Relaxed structures from a DFT study of an N vacancy near the interface of pseudomorphic Al0.25Ga0.75N on GaN(0001)

They can include metastable forms and reference structures, such as a clean host or a free molecule. Learned potentials proposed many of the starting structures, and made any amorphous part.

A periodic cell (Al20Ga140N159, charge +2, net moment 1 μB), relaxed in r2SCAN:
319
Lattice="12.7344 0 0 0 11.0283 0 0 0 25.7721" pbc="T T T"
N -0.001 1.841 0.715
N 3.183 1.838 0.671
N 6.367 1.839 0.714
N 9.55 1.838 0.671
N 1.589 4.593 0.715
N 4.776 4.594 0.715
N 7.957 4.594 0.715
N 11.145 4.593 0.715
N -0.001 7.352 0.671
N 3.183 7.353 0.715
N 6.367 7.351 0.668
N 9.551 7.353 0.715
N 1.593 10.108 0.716
N 4.773 10.108 0.713
N 7.96 10.108 0.713
N 11.141 10.108 0.716
Ga 1.597 0.922 1.349
Ga 4.77 0.921 1.347
Ga 7.963 0.921 1.347
Ga 11.136 0.922 1.349
Ga 3.183 3.67 1.349
Ga 9.55 3.67 1.349
Ga 1.586 6.436 1.349
Ga 4.781 6.436 1.348
Ga 7.952 6.436 1.348
Ga 11.147 6.436 1.349
Ga 6.367 9.184 1.346
Ga -0.001 3.676 1.362
Ga 6.367 3.675 1.359
Ga -0.001 9.184 1.35
Ga 3.184 9.19 1.36
Ga 9.549 9.19 1.36
N 1.592 0.92 3.298
N 4.772 0.92 3.297
N 7.96 0.92 3.297
N 11.141 0.92 3.298
N -0.001 3.676 3.307
N 3.182 3.674 3.298
N 6.367 3.676 3.304
N 9.551 3.674 3.298
N 1.589 6.433 3.298
N 4.776 6.434 3.297
N 7.957 6.434 3.297
N 11.144 6.433 3.298
N -0.001 9.187 3.299
N 3.183 9.19 3.305
N 6.367 9.188 3.296
N 9.55 9.19 3.305
Ga -0.001 1.837 3.939
Ga 3.183 1.838 3.941
Ga 6.367 1.837 3.936
Ga 9.55 1.838 3.941
Ga 1.592 4.595 3.939
Ga 4.774 4.595 3.937
Ga 7.959 4.595 3.937
Ga 11.141 4.595 3.939
Ga 0 7.351 3.942
Ga 3.183 7.351 3.937
Ga 6.367 7.352 3.939
Ga 9.55 7.351 3.937
Ga 1.591 10.11 3.938
Ga 4.776 10.109 3.936
Ga 7.957 10.109 3.936
Ga 11.143 10.109 3.938
N 0 1.838 5.893
N 3.183 1.838 5.894
N 6.367 1.837 5.889
N 9.551 1.838 5.894
N 1.591 4.594 5.893
N 4.774 4.594 5.891
N 7.96 4.594 5.891
N 11.142 4.594 5.893
N 0 7.351 5.894
N 3.183 7.351 5.891
N 6.367 7.352 5.891
N 9.551 7.351 5.891
N 1.591 10.11 5.891
N 4.775 10.109 5.889
N 7.958 10.109 5.889
N 11.143 10.11 5.891
Ga 1.591 0.919 6.526
Ga 4.776 0.918 6.523
Ga 7.958 0.918 6.523
Ga 11.143 0.919 6.526
Ga -0.001 3.676 6.527
Ga 3.183 3.676 6.526
Ga 6.367 3.675 6.522
Ga 9.55 3.676 6.526
Ga 1.592 6.432 6.526
Ga 4.775 6.433 6.523
Ga 7.958 6.433 6.523
Ga 11.141 6.432 6.526
Ga -0.001 9.19 6.523
Ga 3.184 9.19 6.523
Ga 6.367 9.19 6.523
Ga 9.55 9.19 6.523
N 1.59 0.919 8.485
N 4.775 0.918 8.479
N 7.958 0.918 8.479
N 11.143 0.919 8.485
N -0.001 3.676 8.49
N 3.182 3.676 8.484
N 6.367 3.675 8.481
N 9.551 3.676 8.484
N 1.592 6.431 8.485
N 4.775 6.433 8.479
N 7.958 6.433 8.479
N 11.141 6.431 8.485
N -0.001 9.19 8.48
N 3.183 9.19 8.482
N 6.367 9.19 8.479
N 9.55 9.19 8.482
Ga -0.001 1.837 9.114
Ga 3.185 1.837 9.105
Ga 6.367 1.836 9.109
Ga 9.548 1.837 9.105
Ga 1.592 4.595 9.114
Ga 4.776 4.596 9.108
Ga 7.958 4.596 9.108
Ga 11.141 4.595 9.114
Ga 0 7.353 9.105
Ga 3.185 7.351 9.108
Ga 6.367 7.352 9.107
Ga 9.548 7.351 9.108
Ga 1.591 10.108 9.108
Ga 4.777 10.109 9.109
Ga 7.957 10.109 9.109
Ga 11.143 10.108 9.108
N 0 1.837 11.086
N 3.186 1.836 11.066
N 6.367 1.835 11.07
N 9.548 1.836 11.066
N 1.592 4.595 11.086
N 4.775 4.597 11.07
N 7.959 4.597 11.07
N 11.142 4.595 11.086
N 3.186 7.35 11.07
N 9.548 7.35 11.07
N 0 7.354 11.066
N 6.367 7.352 11.066
N 1.59 10.108 11.071
N 4.778 10.11 11.07
N 7.955 10.11 11.07
N 11.143 10.108 11.071
Ga 1.6 0.914 11.69
Ga 4.777 0.917 11.698
Ga 7.957 0.917 11.698
Ga 11.133 0.914 11.69
Ga -0.001 3.676 11.696
Ga 3.192 3.671 11.69
Ga 6.367 3.675 11.687
Ga 9.542 3.671 11.691
Ga 1.592 6.442 11.691
Ga 4.779 6.434 11.698
Ga 7.955 6.434 11.698
Ga 11.141 6.442 11.691
Ga -0.001 9.19 11.697
Ga 3.186 9.19 11.687
Ga 6.367 9.187 11.699
Ga 9.547 9.19 11.687
N 6.366 3.674 13.643
N 3.186 9.191 13.643
N 9.547 9.191 13.643
N 1.63 0.929 13.664
N 4.745 0.935 13.666
N 7.988 0.936 13.666
N 11.103 0.929 13.664
N 3.193 3.637 13.664
N 9.54 3.637 13.664
N -0.001 3.676 13.697
N 7.926 6.45 13.668
N 1.563 6.461 13.665
N 4.807 6.45 13.668
N 11.17 6.461 13.665
N -0.001 9.155 13.668
N 6.366 9.154 13.667
Ga -0.001 1.796 14.225
Ga 1.628 4.615 14.225
Ga 11.105 4.615 14.225
Al 3.19 1.834 14.258
Ga 6.367 1.836 14.272
Al 9.543 1.834 14.258
Ga 4.784 4.597 14.271
Ga 7.949 4.597 14.271
Al -0.001 7.357 14.258
Ga 3.193 7.358 14.271
Al 6.367 7.354 14.262
Ga 9.54 7.358 14.271
Ga 1.596 10.1 14.27
Ga 4.779 10.109 14.273
Ga 7.954 10.109 14.273
Ga 11.137 10.1 14.27
N 3.183 1.838 16.162
N 9.551 1.838 16.162
N -0.001 1.854 16.235
N 6.367 1.873 16.237
N 1.577 4.587 16.235
N 4.806 4.577 16.238
N 7.927 4.577 16.238
N 11.156 4.587 16.235
N -0.001 7.351 16.163
N 3.184 7.387 16.238
N 6.367 7.352 16.163
N 9.55 7.387 16.238
N 1.622 10.091 16.238
N 4.744 10.091 16.237
N 7.989 10.092 16.237
N 11.111 10.09 16.238
Al -0.001 3.676 16.444
Ga 1.611 0.913 16.824
Ga 4.775 0.918 16.835
Ga 7.958 0.918 16.835
Ga 11.122 0.913 16.824
Ga 3.198 3.662 16.824
Al 6.366 3.672 16.827
Ga 9.535 3.662 16.824
Ga 4.784 6.438 16.834
Ga 7.949 6.438 16.834
Ga 1.588 6.452 16.824
Ga 11.145 6.452 16.825
Ga -0.001 9.187 16.834
Al 3.188 9.191 16.827
Ga 6.366 9.184 16.836
Al 9.545 9.191 16.827
N 6.366 3.67 18.724
N 3.183 9.193 18.724
N 9.549 9.193 18.724
N 1.623 0.944 18.79
N 4.737 0.941 18.796
N 7.996 0.941 18.796
N 11.11 0.944 18.79
N 3.177 3.634 18.79
N 9.556 3.634 18.79
N 1.553 6.449 18.79
N 11.18 6.449 18.79
N 4.807 6.451 18.797
N 7.925 6.45 18.797
N -0.001 9.147 18.797
N 6.366 9.154 18.796
Al 3.191 1.833 19.415
Ga 6.367 1.838 19.41
Al 9.542 1.833 19.415
Ga 4.806 4.6 19.412
Ga 7.927 4.599 19.412
Al -0.001 7.355 19.416
Ga 3.207 7.377 19.413
Al 6.367 7.358 19.406
Ga 9.526 7.377 19.413
Ga 1.604 10.079 19.413
Ga 4.776 10.11 19.409
Ga 7.957 10.11 19.409
Ga 11.129 10.079 19.414
Ga 0 1.673 19.473
Ga 1.735 4.677 19.473
Ga 10.998 4.677 19.473
N 3.183 1.838 21.294
N 9.55 1.838 21.294
N 6.367 7.35 21.291
N -0.001 7.354 21.294
N -0.001 1.875 21.366
N 6.367 1.875 21.361
N 1.559 4.577 21.366
N 4.806 4.574 21.36
N 7.927 4.574 21.36
N 11.174 4.577 21.366
N 3.181 7.389 21.36
N 9.552 7.389 21.36
N 1.624 10.093 21.361
N 4.742 10.089 21.361
N 7.991 10.089 21.361
N 11.109 10.092 21.361
Ga 1.62 0.915 21.997
Ga 4.775 0.917 21.981
Ga 7.958 0.917 21.981
Ga 11.113 0.914 21.997
Al -0.001 3.676 21.979
Ga 3.202 3.654 21.996
Al 6.366 3.672 21.98
Ga 9.53 3.654 21.996
Ga 4.785 6.438 21.982
Ga 7.948 6.438 21.982
Ga 1.583 6.46 21.997
Ga 11.15 6.46 21.997
Ga -0.001 9.188 21.986
Al 3.188 9.192 21.981
Ga 6.366 9.181 21.979
Al 9.545 9.192 21.981
N 1.625 0.94 23.931
N 4.739 0.939 23.926
N 7.994 0.939 23.927
N 11.108 0.939 23.931
N 3.182 3.636 23.931
N 9.551 3.636 23.931
N -0.001 3.676 23.855
N 6.366 3.676 23.863
N 1.556 6.452 23.931
N 4.809 6.453 23.926
N 7.924 6.452 23.926
N 11.177 6.452 23.931
N -0.001 9.149 23.928
N 6.366 9.15 23.926
N 3.182 9.19 23.864
N 9.551 9.19 23.864
Ga -0.001 1.843 24.548
Ga 6.367 1.842 24.543
Ga 1.586 4.592 24.547
Ga 4.782 4.595 24.546
Ga 7.951 4.595 24.546
Ga 11.147 4.592 24.547
Ga 3.187 7.358 24.546
Al 6.367 7.353 24.549
Ga 9.546 7.358 24.546
Ga 1.596 10.103 24.547
Ga 4.772 10.106 24.542
Ga 7.961 10.106 24.542
Ga 11.137 10.103 24.548
Al 3.186 1.836 24.555
Al 9.547 1.836 24.555
Al -0.001 7.354 24.556

A periodic cell (Al20Ga140N159, charge -4, net moment 1 μB), relaxed in r2SCAN:
319
Lattice="12.7344 0 0 0 11.0283 0 0 0 25.7721" pbc="T T T"
N 3.176 1.837 0.65
N 12.729 7.345 0.65
N 6.358 1.836 0.705
N 9.54 1.832 0.662
N 12.725 1.835 0.695
N 1.582 4.59 0.695
N 4.765 4.589 0.696
N 7.946 4.591 0.707
N 11.134 4.589 0.697
N 3.173 7.349 0.695
N 6.357 7.349 0.66
N 9.541 7.35 0.707
N 1.585 10.103 0.703
N 4.765 10.105 0.704
N 7.951 10.104 0.708
N 11.133 10.101 0.706
Ga 1.588 0.92 1.32
Ga 4.759 0.92 1.327
Ga 7.955 0.918 1.332
Ga 11.131 0.917 1.325
Ga 3.173 3.667 1.324
Ga 6.355 3.673 1.339
Ga 9.543 3.667 1.326
Ga 12.725 3.671 1.331
Ga 1.579 6.43 1.324
Ga 4.769 6.431 1.323
Ga 7.945 6.432 1.33
Ga 11.142 6.43 1.322
Ga 3.174 9.184 1.337
Ga 6.358 9.181 1.331
Ga 9.543 9.185 1.343
Ga 12.728 9.177 1.325
N 1.59 0.919 3.28
N 4.769 0.918 3.284
N 7.956 0.918 3.288
N 11.137 0.918 3.283
N 3.179 3.672 3.282
N 6.362 3.675 3.292
N 9.547 3.672 3.284
N 12.73 3.674 3.287
N 1.586 6.432 3.282
N 4.773 6.432 3.282
N 7.953 6.433 3.287
N 11.141 6.432 3.281
N 3.18 9.187 3.29
N 6.363 9.187 3.287
N 9.546 9.189 3.295
N 12.73 9.185 3.283
Ga 3.179 1.837 3.927
Ga 6.362 1.836 3.927
Ga 9.548 1.837 3.929
Ga 12.731 1.836 3.923
Ga 1.588 4.594 3.923
Ga 4.77 4.594 3.925
Ga 7.956 4.594 3.926
Ga 11.139 4.594 3.923
Ga 3.179 7.349 3.924
Ga 9.548 7.349 3.926
Ga 6.363 7.35 3.93
Ga 12.731 7.35 3.928
Ga 1.587 10.108 3.922
Ga 4.771 10.108 3.926
Ga 7.954 10.108 3.929
Ga 11.14 10.108 3.926
N 3.182 1.839 5.882
N 6.367 1.839 5.883
N 9.55 1.839 5.884
N 12.733 1.839 5.879
N 1.591 4.596 5.88
N 4.774 4.597 5.881
N 7.959 4.596 5.882
N 11.141 4.596 5.88
N -0.001 7.354 5.883
N 3.182 7.354 5.881
N 6.367 7.354 5.884
N 9.55 7.353 5.882
N 1.59 10.111 5.879
N 4.775 10.111 5.882
N 7.958 10.111 5.885
N 11.142 10.111 5.882
Ga 1.59 0.92 6.522
Ga 4.775 0.92 6.523
Ga 7.959 0.921 6.526
Ga 11.143 0.92 6.524
Ga -0.001 3.677 6.522
Ga 3.183 3.678 6.522
Ga 6.368 3.678 6.524
Ga 9.551 3.678 6.524
Ga 1.591 6.434 6.522
Ga 4.775 6.435 6.522
Ga 7.96 6.434 6.525
Ga 11.142 6.434 6.523
Ga 0 9.193 6.524
Ga 3.182 9.193 6.522
Ga 6.367 9.192 6.525
Ga 9.551 9.191 6.526
N 1.595 0.923 8.476
N 4.781 0.923 8.478
N 7.966 0.923 8.482
N 11.147 0.923 8.48
N 0.005 3.68 8.48
N 3.189 3.68 8.477
N 6.375 3.68 8.481
N 9.557 3.679 8.48
N 1.596 6.438 8.477
N 4.781 6.438 8.477
N 7.966 6.436 8.48
N 11.147 6.436 8.478
N 0.004 9.196 8.479
N 3.188 9.196 8.48
N 6.373 9.195 8.48
N 9.557 9.194 8.484
Ga 0.005 1.841 9.122
Ga 3.187 1.84 9.117
Ga 6.373 1.841 9.122
Ga 9.558 1.843 9.125
Ga 1.598 4.6 9.119
Ga 4.781 4.6 9.117
Ga 7.968 4.599 9.124
Ga 11.147 4.6 9.122
Ga 0.003 7.357 9.117
Ga 3.189 7.357 9.117
Ga 6.373 7.356 9.118
Ga 9.557 7.354 9.124
Ga 1.594 10.116 9.123
Ga 4.781 10.114 9.121
Ga 7.964 10.114 9.124
Ga 11.149 10.116 9.126
N 0.006 1.843 11.076
N 3.188 1.84 11.068
N 6.375 1.841 11.078
N 9.561 1.846 11.079
N 1.603 4.604 11.073
N 4.785 4.604 11.07
N 7.974 4.602 11.08
N 11.149 4.603 11.075
N 0.002 7.361 11.068
N 3.193 7.361 11.07
N 6.377 7.359 11.071
N 9.561 7.355 11.081
N 1.594 10.12 11.079
N 4.785 10.117 11.077
N 7.965 10.117 11.08
N 11.152 10.121 11.082
Ga 1.596 0.93 11.729
Ga 4.78 0.927 11.72
Ga 7.971 0.927 11.723
Ga 11.154 0.93 11.735
Ga 0.008 3.682 11.711
Ga 3.196 3.678 11.708
Ga 6.379 3.683 11.708
Ga 9.566 3.683 11.732
Ga 1.597 6.447 11.709
Ga 4.785 6.442 11.715
Ga 7.967 6.441 11.722
Ga 11.154 6.436 11.728
Ga 0.006 9.195 11.723
Ga 3.189 9.2 11.709
Ga 6.375 9.195 11.72
Ga 9.56 9.196 11.714
N 0.019 3.688 13.647
N 4.755 0.945 13.677
N 8.004 0.945 13.681
N 1.625 0.953 13.687
N 11.131 0.953 13.694
N 3.21 3.641 13.655
N 6.386 3.684 13.65
N 9.576 3.65 13.69
N 11.188 6.449 13.685
N 1.572 6.476 13.655
N 4.819 6.462 13.67
N 7.941 6.46 13.678
N 0.009 9.164 13.678
N 3.191 9.207 13.652
N 6.378 9.162 13.678
N 9.564 9.195 13.659
Al 3.191 1.848 14.287
Ga 6.378 1.848 14.3
Al 9.566 1.847 14.296
Ga 0.014 1.875 14.349
Ga 1.618 4.613 14.27
Ga 4.79 4.603 14.292
Ga 7.979 4.602 14.302
Ga 11.181 4.593 14.345
Al 0.01 7.36 14.288
Ga 3.193 7.366 14.293
Al 6.379 7.359 14.284
Ga 9.569 7.354 14.308
Ga 1.597 10.125 14.309
Ga 4.783 10.119 14.299
Ga 7.972 10.115 14.302
Ga 11.155 10.121 14.308
N 3.188 1.844 16.169
N 9.557 1.842 16.178
N 1.628 4.619 16.181
N 4.835 4.591 16.236
N 7.946 4.584 16.247
N 0.006 7.359 16.17
N 3.205 7.414 16.238
N 6.38 7.361 16.172
N 4.754 10.104 16.25
N 0.009 1.928 16.309
N 6.375 1.882 16.251
N 11.223 4.565 16.302
N 9.565 7.386 16.255
N 1.624 10.107 16.257
N 7.998 10.095 16.253
N 11.118 10.097 16.253
Ga 1.591 0.948 16.902
Ga 4.768 0.937 16.861
Ga 7.975 0.93 16.864
Ga 11.148 0.936 16.886
Ga 3.203 3.682 16.856
Al 6.383 3.687 16.854
Ga 9.574 3.672 16.882
Ga 4.789 6.446 16.851
Ga 7.965 6.439 16.861
Ga 11.17 6.423 16.901
Ga 1.604 6.453 16.858
Ga 0.005 9.183 16.866
Al 3.187 9.207 16.857
Ga 6.372 9.19 16.858
Al 9.56 9.188 16.86
Al 0.121 3.753 17.055
N 6.361 3.682 18.738
N 3.194 9.207 18.741
N 9.524 9.164 18.745
N 1.606 0.926 18.834
N 4.736 0.94 18.812
N 7.963 0.927 18.817
N 11.038 0.861 18.813
N 3.257 3.628 18.793
N 9.46 3.613 18.81
N 11.159 6.441 18.834
N 1.592 6.527 18.795
N 4.817 6.462 18.805
N 7.911 6.451 18.813
N 12.724 9.14 18.816
N 6.36 9.152 18.812
Ga 1.446 4.512 19.16
Al 3.154 1.847 19.397
Al 9.536 1.828 19.409
Ga 6.352 1.855 19.405
Ga 12.605 2.019 19.397
Ga 11.244 4.385 19.388
Ga 4.778 4.597 19.405
Ga 7.938 4.591 19.413
Ga 9.554 7.329 19.414
Al 12.73 7.324 19.399
Ga 3.188 7.371 19.405
Al 6.364 7.354 19.409
Ga 1.582 10.114 19.408
Ga 4.763 10.117 19.409
Ga 7.96 10.1 19.41
Ga 11.121 10.077 19.412
N 3.17 1.827 21.294
N 9.53 1.826 21.306
N 1.509 4.548 21.269
N 6.356 7.35 21.3
N 12.719 7.343 21.296
N 12.714 1.838 21.418
N 6.351 1.874 21.37
N 4.792 4.575 21.37
N 7.9 4.572 21.378
N 11.138 4.573 21.411
N 3.178 7.381 21.369
N 9.529 7.384 21.378
N 1.616 10.071 21.373
N 4.732 10.086 21.372
N 7.978 10.084 21.374
N 11.092 10.068 21.378
Ga 3.133 3.673 21.907
Al 12.707 3.657 21.937
Ga 1.566 6.393 21.906
Ga 1.577 0.91 21.95
Ga 4.749 0.923 21.961
Ga 7.95 0.919 21.966
Ga 11.122 0.905 21.965
Al 6.345 3.673 21.968
Ga 9.533 3.663 21.964
Ga 4.768 6.43 21.963
Ga 7.94 6.429 21.97
Ga 11.133 6.42 21.951
Al 3.17 9.178 21.964
Ga 6.354 9.178 21.967
Al 9.536 9.178 21.971
Ga 12.724 9.167 21.961
N 1.622 0.927 23.925
N 4.729 0.934 23.923
N 7.977 0.932 23.928
N 11.086 0.926 23.934
N 3.164 3.632 23.893
N 9.529 3.624 23.934
N 6.351 3.669 23.863
N 12.724 3.67 23.853
N 1.545 6.439 23.893
N 4.801 6.448 23.924
N 7.91 6.447 23.931
N 11.165 6.453 23.926
N 6.355 9.143 23.927
N 12.725 9.142 23.925
N 3.175 9.182 23.86
N 9.535 9.183 23.866
Al 3.169 1.838 24.517
Ga 6.353 1.837 24.523
Al 9.536 1.83 24.535
Ga 12.723 1.835 24.502
Ga 1.573 4.585 24.506
Ga 4.756 4.584 24.508
Ga 7.941 4.585 24.524
Ga 11.135 4.586 24.505
Ga 3.165 7.344 24.507
Al 6.354 7.346 24.534
Ga 9.542 7.348 24.523
Al 12.727 7.341 24.517
Ga 1.585 10.101 24.518
Ga 4.758 10.102 24.521
Ga 7.951 10.101 24.526
Ga 11.128 10.098 24.523

A periodic cell (Al20Ga140N159, charge -4, net moment 1 μB), relaxed in r2SCAN:
319
Lattice="12.7344 0 0 0 11.0283 0 0 0 25.7721" pbc="T T T"
N 3.174 1.84 0.649
N 6.357 1.839 0.705
N 9.54 1.834 0.663
N 12.725 1.838 0.697
N 1.581 4.594 0.696
N 4.765 4.593 0.698
N 7.944 4.595 0.711
N 11.134 4.593 0.697
N 3.173 7.353 0.696
N 6.357 7.353 0.66
N 9.54 7.354 0.71
N 12.73 7.351 0.654
N 1.585 10.108 0.701
N 4.764 10.108 0.703
N 7.951 10.107 0.708
N 11.132 10.105 0.705
Ga 1.588 0.923 1.321
Ga 4.758 0.923 1.326
Ga 7.954 0.921 1.333
Ga 11.131 0.92 1.326
Ga 3.172 3.67 1.324
Ga 6.354 3.676 1.341
Ga 9.543 3.67 1.325
Ga 12.725 3.675 1.331
Ga 1.579 6.433 1.325
Ga 4.769 6.435 1.324
Ga 7.944 6.436 1.333
Ga 11.142 6.433 1.323
Ga 3.174 9.188 1.337
Ga 6.357 9.184 1.331
Ga 9.543 9.19 1.344
Ga 12.728 9.182 1.325
N 1.591 0.92 3.28
N 4.769 0.92 3.283
N 7.957 0.919 3.288
N 11.138 0.919 3.284
N 3.18 3.674 3.282
N 6.362 3.676 3.293
N 9.547 3.674 3.284
N 12.731 3.676 3.287
N 1.587 6.434 3.283
N 4.773 6.434 3.283
N 7.953 6.434 3.288
N 11.142 6.434 3.282
N 3.18 9.189 3.29
N 6.364 9.188 3.287
N 9.547 9.191 3.296
N 12.731 9.187 3.283
Ga 3.179 1.838 3.928
Ga 6.363 1.837 3.927
Ga 9.548 1.838 3.929
Ga 12.731 1.837 3.923
Ga 1.588 4.595 3.923
Ga 4.77 4.595 3.925
Ga 7.957 4.595 3.926
Ga 11.139 4.595 3.923
Ga 3.18 7.351 3.925
Ga 6.363 7.352 3.931
Ga 9.549 7.351 3.926
Ga 12.731 7.351 3.928
Ga 1.588 10.11 3.923
Ga 4.772 10.11 3.925
Ga 7.955 10.109 3.929
Ga 11.141 10.11 3.927
N 0 1.838 5.88
N 3.184 1.838 5.882
N 6.368 1.838 5.883
N 9.551 1.839 5.884
N 1.592 4.596 5.88
N 4.776 4.596 5.881
N 7.96 4.596 5.882
N 11.143 4.596 5.88
N 0 7.353 5.882
N 3.184 7.353 5.881
N 6.368 7.353 5.885
N 9.551 7.352 5.883
N 1.591 10.11 5.879
N 4.776 10.11 5.881
N 7.959 10.11 5.885
N 11.143 10.11 5.883
Ga 1.591 0.919 6.521
Ga 4.777 0.919 6.523
Ga 7.96 0.92 6.526
Ga 11.144 0.919 6.524
Ga 0.001 3.676 6.522
Ga 3.184 3.677 6.522
Ga 6.369 3.677 6.524
Ga 9.553 3.677 6.524
Ga 1.593 6.434 6.522
Ga 4.776 6.434 6.523
Ga 7.961 6.433 6.525
Ga 11.143 6.433 6.523
Ga 0.001 9.191 6.523
Ga 3.184 9.191 6.522
Ga 6.368 9.191 6.525
Ga 9.552 9.19 6.526
N 1.597 0.919 8.476
N 4.784 0.919 8.477
N 7.967 0.92 8.482
N 11.149 0.92 8.48
N 0.007 3.677 8.479
N 3.192 3.677 8.477
N 6.378 3.677 8.482
N 9.559 3.677 8.479
N 1.598 6.435 8.477
N 4.784 6.435 8.477
N 7.968 6.433 8.482
N 11.149 6.433 8.478
N 0.006 9.191 8.478
N 3.191 9.193 8.479
N 6.375 9.192 8.48
N 9.558 9.19 8.485
Ga 0.007 1.837 9.12
Ga 3.19 1.837 9.114
Ga 6.375 1.838 9.122
Ga 9.559 1.841 9.124
Ga 1.6 4.597 9.118
Ga 4.784 4.597 9.117
Ga 7.971 4.596 9.125
Ga 11.149 4.596 9.121
Ga 0.004 7.353 9.118
Ga 3.192 7.353 9.117
Ga 6.376 7.353 9.119
Ga 9.56 7.35 9.126
Ga 1.597 10.111 9.12
Ga 4.784 10.111 9.12
Ga 7.966 10.111 9.124
Ga 11.15 10.112 9.124
N 0.009 1.837 11.074
N 3.193 1.835 11.063
N 6.378 1.837 11.078
N 9.562 1.843 11.078
N 1.606 4.599 11.072
N 4.79 4.6 11.07
N 7.978 4.597 11.082
N 11.152 4.597 11.075
N 9.565 7.348 11.083
N 0.004 7.354 11.069
N 3.197 7.355 11.07
N 6.38 7.354 11.072
N 1.597 10.112 11.074
N 4.788 10.113 11.076
N 7.968 10.112 11.08
N 11.153 10.113 11.079
Ga 1.602 0.923 11.72
Ga 4.784 0.923 11.719
Ga 7.973 0.923 11.723
Ga 11.153 0.923 11.727
Ga 0.011 3.677 11.708
Ga 3.2 3.673 11.706
Ga 6.382 3.678 11.709
Ga 9.571 3.679 11.735
Ga 1.6 6.442 11.708
Ga 4.788 6.437 11.715
Ga 7.97 6.435 11.724
Ga 11.157 6.427 11.732
Ga 0.009 9.189 11.721
Ga 3.192 9.195 11.707
Ga 6.378 9.19 11.721
Ga 9.562 9.189 11.713
N 0.025 3.678 13.644
N 1.636 0.941 13.674
N 4.759 0.94 13.676
N 8.006 0.939 13.681
N 11.127 0.941 13.682
N 3.215 3.635 13.652
N 9.584 3.646 13.696
N 6.391 3.679 13.653
N 11.192 6.436 13.692
N 1.575 6.469 13.655
N 4.823 6.456 13.671
N 7.944 6.452 13.681
N 0.012 9.156 13.677
N 3.195 9.2 13.65
N 6.38 9.156 13.679
N 9.565 9.185 13.658
Al 3.194 1.841 14.284
Ga 6.381 1.842 14.301
Al 9.568 1.841 14.295
Ga 0.017 1.853 14.321
Ga 1.623 4.604 14.266
Ga 4.793 4.597 14.293
Ga 7.984 4.595 14.306
Ga 9.573 7.345 14.31
Al 0.013 7.352 14.288
Ga 3.197 7.36 14.292
Al 6.383 7.353 14.285
Ga 1.601 10.118 14.306
Ga 4.786 10.114 14.298
Ga 7.975 10.109 14.302
Ga 11.156 10.112 14.304
Ga 11.193 4.58 14.357
N 3.19 1.841 16.168
N 9.557 1.839 16.177
N 1.632 4.611 16.177
N 4.837 4.587 16.239
N 0.007 7.352 16.171
N 3.209 7.41 16.236
N 6.384 7.357 16.174
N 4.756 10.101 16.249
N 11.117 10.085 16.248
N 0.011 1.891 16.264
N 6.377 1.878 16.252
N 11.246 4.545 16.325
N 7.954 4.577 16.252
N 9.571 7.374 16.258
N 1.627 10.099 16.255
N 8.001 10.09 16.254
Ga 1.592 0.94 16.894
Ga 4.768 0.935 16.86
Ga 7.976 0.926 16.864
Ga 11.146 0.924 16.873
Ga 3.203 3.679 16.861
Al 6.386 3.683 16.856
Ga 9.584 3.666 16.892
Ga 1.607 6.449 16.852
Ga 4.791 6.443 16.852
Ga 7.967 6.434 16.863
Ga 11.177 6.412 16.904
Ga 0.005 9.178 16.864
Al 3.189 9.204 16.856
Ga 6.373 9.187 16.858
Al 9.562 9.178 16.86
Al 0.146 3.695 17.027
N 6.357 3.685 18.741
N 3.191 9.22 18.74
N 9.522 9.155 18.745
N 11.015 0.85 18.8
N 1.592 0.945 18.83
N 4.729 0.949 18.811
N 7.959 0.931 18.817
N 3.225 3.644 18.799
N 9.483 3.625 18.82
N 11.165 6.428 18.838
N 4.816 6.466 18.805
N 7.911 6.45 18.816
N 1.596 6.553 18.787
N 12.72 9.145 18.815
N 6.358 9.156 18.813
Ga 1.406 4.567 19.171
Ga 12.56 2.033 19.348
Al 9.531 1.833 19.409
Al 3.144 1.858 19.396
Ga 6.347 1.858 19.407
Ga 4.766 4.599 19.406
Ga 7.942 4.59 19.415
Ga 9.556 7.323 19.415
Al 12.73 7.33 19.402
Ga 3.191 7.385 19.405
Al 6.364 7.356 19.41
Ga 1.575 10.128 19.405
Ga 4.762 10.125 19.409
Ga 7.961 10.101 19.409
Ga 11.116 10.074 19.411
Ga 11.267 4.4 19.453
N 3.168 1.835 21.292
N 9.527 1.834 21.306
N 1.514 4.559 21.284
N 6.355 7.355 21.301
N 12.717 7.35 21.299
N 6.349 1.879 21.371
N 12.712 1.861 21.385
N 4.79 4.581 21.37
N 7.896 4.577 21.38
N 3.176 7.391 21.369
N 9.528 7.392 21.379
N 1.613 10.082 21.37
N 4.731 10.093 21.372
N 7.976 10.09 21.373
N 11.092 10.076 21.377
N 11.122 4.588 21.457
Ga 1.569 0.925 21.939
Ga 3.132 3.681 21.912
Al 12.705 3.671 21.939
Ga 1.566 6.403 21.914
Ga 4.745 0.93 21.96
Ga 7.948 0.923 21.966
Ga 11.125 0.919 21.955
Al 6.341 3.679 21.968
Ga 9.521 3.667 21.979
Ga 4.766 6.436 21.963
Ga 7.939 6.434 21.971
Ga 11.129 6.436 21.968
Al 3.168 9.188 21.963
Ga 6.352 9.184 21.966
Al 9.535 9.186 21.971
Ga 12.724 9.175 21.961
N 1.617 0.935 23.918
N 4.727 0.939 23.923
N 7.976 0.936 23.928
N 11.088 0.934 23.927
N 3.165 3.637 23.898
N 9.523 3.627 23.945
N 6.349 3.675 23.864
N 12.724 3.674 23.856
N 1.544 6.447 23.899
N 4.8 6.453 23.924
N 7.909 6.452 23.933
N 11.164 6.463 23.938
N 6.354 9.148 23.927
N 12.724 9.149 23.925
N 3.173 9.189 23.859
N 9.534 9.189 23.866
Al 3.166 1.842 24.516
Ga 6.351 1.842 24.523
Al 9.536 1.832 24.536
Ga 12.723 1.841 24.505
Ga 1.573 4.59 24.507
Ga 4.755 4.589 24.51
Ga 7.937 4.591 24.529
Ga 11.133 4.591 24.504
Al 12.728 7.349 24.523
Ga 3.165 7.351 24.509
Al 6.353 7.351 24.534
Ga 9.539 7.356 24.528
Ga 1.584 10.11 24.515
Ga 4.757 10.107 24.521
Ga 7.949 10.106 24.526
Ga 11.128 10.105 24.52
